Relaxed structures: In0.3125Al0.6875As0.5625P0.4375/AlAs on GaAs(001)

Each layer is strained to the substrate's lattice, and an alloy is one quasirandom cell.

A superlattice of the two layers (Al42As36In6P12), relaxed in r2SCAN:
96
Lattice="7.9917 0 0 0 7.9917 0 0 0 34.2992" pbc="T T T"
Al 4.02 4.01 0.685
Al 7.968 4.017 0.687
Al 4.018 7.97 0.708
Al 7.973 7.961 0.734
P 5.993 4.093 1.999
P 5.981 7.884 2.042
As 1.998 3.998 2.102
As 2.017 7.98 2.163
In 6 2.01 3.455
Al 5.979 5.967 3.457
Al 1.983 2.022 3.558
Al 2.018 5.958 3.579
P 7.953 5.974 4.791
P 0.068 2.009 4.913
P 4.044 5.878 4.889
As 3.926 2.104 5.036
In 7.941 4.029 6.425
In 4.016 7.903 6.433
In 7.969 7.953 6.374
Al 4.056 4.084 6.471
As 2.084 4.126 7.911
P 5.911 4.02 7.985
As 1.975 7.872 8.008
As 6.012 7.987 8.084
In 2.012 2.028 9.448
Al 5.974 2.071 9.391
Al 6.018 5.937 9.426
Al 1.955 5.969 9.485
P 7.971 5.962 10.822
As 7.867 2.026 10.937
As 3.999 5.982 10.852
As 4.118 2.013 10.976
Al 7.933 7.909 12.231
Al 4.037 4.038 12.342
Al 7.942 4.078 12.284
Al 4.046 7.953 12.314
P 6.014 7.857 13.635
As 1.974 4.016 13.701
P 6.008 4.132 13.66
As 1.969 7.975 13.664
In 6.044 1.992 15.031
Al 1.94 1.991 15.094
Al 1.99 6.004 15.146
Al 6.002 6 15.115
As 3.912 1.995 16.531
P 4.002 6.002 16.468
P 7.986 6 16.482
P 0.083 1.996 16.556
Al 0.015 4.015 17.842
Al 0.014 7.977 17.847
Al 3.988 4.056 17.863
Al 3.988 7.938 17.874
As 1.995 4.021 19.295
As 6.003 4.005 19.268
As 1.994 7.969 19.3
As 6.004 7.985 19.274
Al 2.001 2 20.699
Al 5.995 2 20.695
Al 1.991 5.993 20.743
Al 6.004 5.993 20.712
As 0 2 22.131
As 3.999 1.999 22.131
As 4.006 5.994 22.144
As 7.985 5.994 22.161
Al 4.001 0.003 23.568
Al 7.991 0.007 23.574
Al 4 3.994 23.568
Al 7.99 3.99 23.574
As 2.001 0.001 24.997
As 5.994 0.002 25.003
As 2.001 3.994 24.996
As 5.994 3.993 25.002
Al 2.001 1.998 26.427
Al 5.994 1.998 26.431
Al 2 5.992 26.427
Al 5.994 5.993 26.432
As 0.002 1.998 27.854
As 3.996 1.999 27.857
As 0.004 5.991 27.859
As 3.995 5.99 27.862
Al 0.002 0.002 29.283
Al 3.996 0.003 29.285
Al 0.002 3.991 29.289
Al 3.996 3.99 29.294
As 1.998 0.009 30.713
As 5.996 0.002 30.708
As 1.997 3.982 30.723
As 5.998 3.989 30.72
Al 1.998 5.996 32.125
Al 5.995 5.997 32.136
Al 1.995 1.99 32.171
Al 5.999 1.989 32.153
As 3.989 5.997 33.549
As 4.007 1.988 33.589
As 7.983 1.982 33.606
As 0.009 6.003 33.553
